Relaxed structures: P-3m1 Ac2O3(0001) on I-42d SiO2(110)

5 cells of Ac2O3(0001) on 3 of SiO2(110), with [1-100] along [001]; the film is strained by +3.1% and +1.5% in the plane and −2.6% along its normal. The learned potential PET-MAD placed the film on the substrate, for up to three pairs of terminations. DFT then relaxed up to 6 Å on each side of the interface, with the rest of the substrate held and the rest of the film rigid, and the same atoms of each slab alone.

The interface (30 Ac, 111 O and 33 Si atoms), relaxed in r2SCAN+rVV10:
174
Lattice="-5.2997 5.0174 0 -4.4754 -10.0349 0 0 0 50.4" pbc="T T F"
O -3.749 -7.956 7.318
O -4.024 -2.938 7.318
O -4.299 2.079 7.318
Si -7.87 -2.54 8.174
Si -2.845 -2.54 8.174
Si -3.119 2.477 8.174
O -7.005 -6.091 8.453
O -7.28 -1.074 8.453
O -2.255 -1.074 8.453
O -7.041 -3.53 9.14
O -2.016 -3.53 9.14
O -2.291 1.488 9.14
Si -7.246 -5.047 9.663
Si -7.521 -0.03 9.663
Si -2.496 -0.03 9.663
O -8.75 -5.293 10.195
O -3.725 -5.293 10.195
O -4 -0.275 10.195
O -6.236 -5.298 10.89
O -6.51 -0.281 10.89
O -1.485 -0.281 10.89
Si -9.764 -5.018 11.417
Si -4.739 -5.018 11.417
Si -5.013 0 11.417
O -4.287 -8.507 11.904
O -4.562 -3.489 11.904
O -4.837 1.528 11.904
O -4.425 -6.001 12.656
O -4.7 -0.984 12.656
O -4.975 4.034 12.656
Si -4.613 -7.526 13.146
Si -4.888 -2.509 13.146
Si -5.162 2.509 13.146
O -6.125 -7.797 13.637
O -6.4 -2.779 13.637
O -1.375 -2.779 13.637
O -3.613 -7.797 14.383
O -3.888 -2.779 14.383
O -4.162 2.238 14.383
Si -7.4 -2.509 14.874
Si -2.375 -2.509 14.874
Si -2.65 2.509 14.874
O -6.938 -6.001 15.365
O -7.213 -0.984 15.365
O -2.188 -0.984 15.365
O -7.075 -3.492 16.11
O -2.05 -3.492 16.11
O -2.325 1.525 16.11
Si -7.263 -5.017 16.601
Si -2.238 -5.017 16.601
Si -2.513 0 16.601
O -8.775 -5.288 17.092
O -3.75 -5.288 17.092
O -4.025 -0.271 17.092
O -6.263 -5.288 17.838
O -6.537 -0.271 17.838
O -1.512 -0.271 17.838
Si -4.75 -5.017 18.328
Si -5.025 0 18.328
Si 0 0 18.328
O -4.288 -8.51 18.819
O -4.563 -3.492 18.819
O -4.837 1.525 18.819
O -4.425 -6.001 19.565
O -4.7 -0.984 19.565
O -4.975 4.034 19.565
Si -4.613 -7.526 20.056
Si -4.888 -2.509 20.056
Si -5.162 2.509 20.056
O -6.122 -7.876 20.509
O -1.384 -2.699 20.546
O -6.396 -2.785 20.574
O -3.623 -7.782 21.296
O -3.9 -2.814 21.282
O -4.135 2.257 21.296
Si -7.072 -7.559 21.772
Si -7.412 -2.548 21.809
Si -2.409 -2.477 21.769
O -6.717 -6.047 22.23
O -7.189 -1.041 22.347
O -2.376 -0.969 22.332
O -7.174 -3.587 23.02
O -2.022 -3.486 22.951
O -2.249 1.521 23.04
Si -7.228 -5.136 23.469
Si -2.294 -4.983 23.478
Si -2.496 0.025 23.597
O -8.734 -5.673 23.747
O -3.828 -5.165 23.903
O -3.973 0.015 24.27
O -1.397 -0.434 24.715
O -6.313 -5.269 24.804
O -6.598 -0.101 24.755
Si -5.201 3.904 24.986
O -5.309 2.253 25.08
Si -5.185 0.605 25.194
Si -4.713 -5.338 25.271
O -4.432 -6.731 26.006
O -4.453 -4.144 26.345
O -9.109 -5.564 26.354
O -4.993 0.179 26.717
Ac -5.348 -8.794 27.49
O -7.19 -7.314 27.71
Ac -6.835 -4.988 27.743
Ac -2.739 -5.886 27.823
Ac -3.808 -1.896 27.759
O -1.633 -1.055 27.997
Ac -5.035 2.379 28.114
O -8.439 -3.174 28.234
O -4.862 -5.839 29.032
O -2.353 -3.732 29.019
O -5.792 -2.175 29.066
O -8.824 -5.672 29.522
O -3.586 0.526 29.598
Ac -8.424 -3.281 30.825
Ac -1.599 -1.052 30.797
Ac -7.309 -7.215 30.851
Ac -4.336 -4.193 30.857
Ac -5.569 -0.214 30.863
O -5.446 -8.815 31.437
O -2.652 -5.916 31.463
O -6.667 -4.827 31.505
O -3.818 -1.842 31.537
O -5.184 2.218 31.466
O -7.235 -7.2 33.344
O -4.385 -4.19 33.344
O -8.46 -3.186 33.344
O -1.535 -1.179 33.344
O -5.61 -0.176 33.344
Ac -5.478 -8.865 33.997
Ac -2.628 -5.854 33.997
Ac -6.703 -4.851 33.997
Ac -3.853 -1.84 33.997
Ac -5.077 2.173 33.997
O -4.923 -6.531 35.485
O -8.997 -5.528 35.485
O -2.072 -3.521 35.485
O -6.147 -2.517 35.485
O -3.297 0.493 35.485
Ac -7.226 -7.21 36.968
Ac -4.375 -4.2 36.968
Ac -8.45 -3.196 36.968
Ac -1.525 -1.189 36.968
Ac -5.6 -0.186 36.968
O -5.468 -8.871 37.626
O -2.618 -5.86 37.626
O -6.693 -4.857 37.626
O -3.843 -1.846 37.626
O -5.068 2.168 37.626
O -7.224 -7.211 39.406
O -4.374 -4.2 39.406
O -8.449 -3.197 39.406
O -1.524 -1.19 39.406
O -5.599 -0.187 39.406
Ac -5.474 -8.875 40.069
Ac -2.624 -5.865 40.069
Ac -6.699 -4.861 40.069
Ac -3.849 -1.851 40.069
Ac -5.074 2.163 40.069
O -4.919 -6.543 41.431
O -8.994 -5.539 41.431
O -2.069 -3.532 41.431
O -6.144 -2.529 41.431
O -3.294 0.482 41.431
Ac -7.189 -7.244 42.943
Ac -4.338 -4.234 42.943
Ac -8.413 -3.23 42.943
Ac -1.488 -1.223 42.943
Ac -5.563 -0.22 42.943
O -5.441 -8.905 43.366
O -6.665 -4.891 43.366
O -3.815 -1.881 43.366
O -7.89 -0.877 43.366
O -5.04 2.133 43.366

The strained slab of P-3m1 Ac2O3(0001) alone (30 Ac and 45 O atoms), relaxed in r2SCAN+rVV10:
75
Lattice="-5.2997 5.0174 0 -4.4754 -10.0349 0 0 0 30.24" pbc="T T F"
O -7.288 -7.048 7
O -5.688 -0.037 7.044
O -4.443 -4.012 7.12
O -8.552 -3.026 7.238
O -1.621 -0.999 7.329
Ac -5.103 2.305 7.647
Ac -5.586 -8.648 7.713
Ac -2.685 -5.66 7.668
Ac -6.768 -4.727 7.654
Ac -3.982 -1.672 7.692
O -5.089 -6.338 9.123
O -3.485 0.779 9.108
O -8.913 -5.483 9.196
O -2.091 -3.503 9.187
O -6.153 -2.342 9.161
Ac -7.29 -7.055 10.615
Ac -4.416 -4.068 10.603
Ac -8.47 -3.08 10.591
Ac -1.539 -1.085 10.582
Ac -5.658 -0.04 10.61
O -5.498 -8.766 11.195
O -3.855 -1.706 11.222
O -2.687 -5.755 11.255
O -6.732 -4.693 11.28
O -5.141 2.312 11.291
O -7.265 -7.079 13.087
O -4.415 -4.069 13.087
O -8.49 -3.065 13.087
O -1.565 -1.058 13.087
O -5.64 -0.054 13.087
Ac -5.508 -8.744 13.74
Ac -2.658 -5.733 13.74
Ac -6.733 -4.73 13.74
Ac -3.883 -1.719 13.74
Ac -5.107 2.295 13.74
O -4.952 -6.41 15.228
O -9.027 -5.407 15.228
O -2.102 -3.399 15.228
O -6.177 -2.396 15.228
O -3.327 0.615 15.228
Ac -7.256 -7.089 16.711
Ac -4.405 -4.078 16.711
Ac -8.48 -3.075 16.711
Ac -1.555 -1.068 16.711
Ac -5.63 -0.064 16.711
O -5.498 -8.75 17.369
O -2.648 -5.739 17.369
O -6.723 -4.736 17.369
O -3.873 -1.725 17.369
O -5.098 2.289 17.369
O -7.255 -7.09 19.149
O -4.404 -4.079 19.149
O -8.479 -3.076 19.149
O -1.554 -1.069 19.149
O -5.629 -0.065 19.149
Ac -5.504 -8.754 19.812
Ac -2.654 -5.743 19.812
Ac -6.729 -4.74 19.812
Ac -3.879 -1.729 19.812
Ac -5.104 2.285 19.812
O -4.949 -6.421 21.174
O -9.024 -5.418 21.174
O -2.099 -3.411 21.174
O -6.174 -2.407 21.174
O -3.324 0.603 21.174
Ac -7.218 -7.123 22.686
Ac -4.368 -4.113 22.686
Ac -8.443 -3.109 22.686
Ac -1.518 -1.102 22.686
Ac -5.593 -0.099 22.686
O -5.471 -8.784 23.109
O -2.62 -5.773 23.109
O -6.695 -4.77 23.109
O -3.845 -1.759 23.109
O -5.07 2.255 23.109
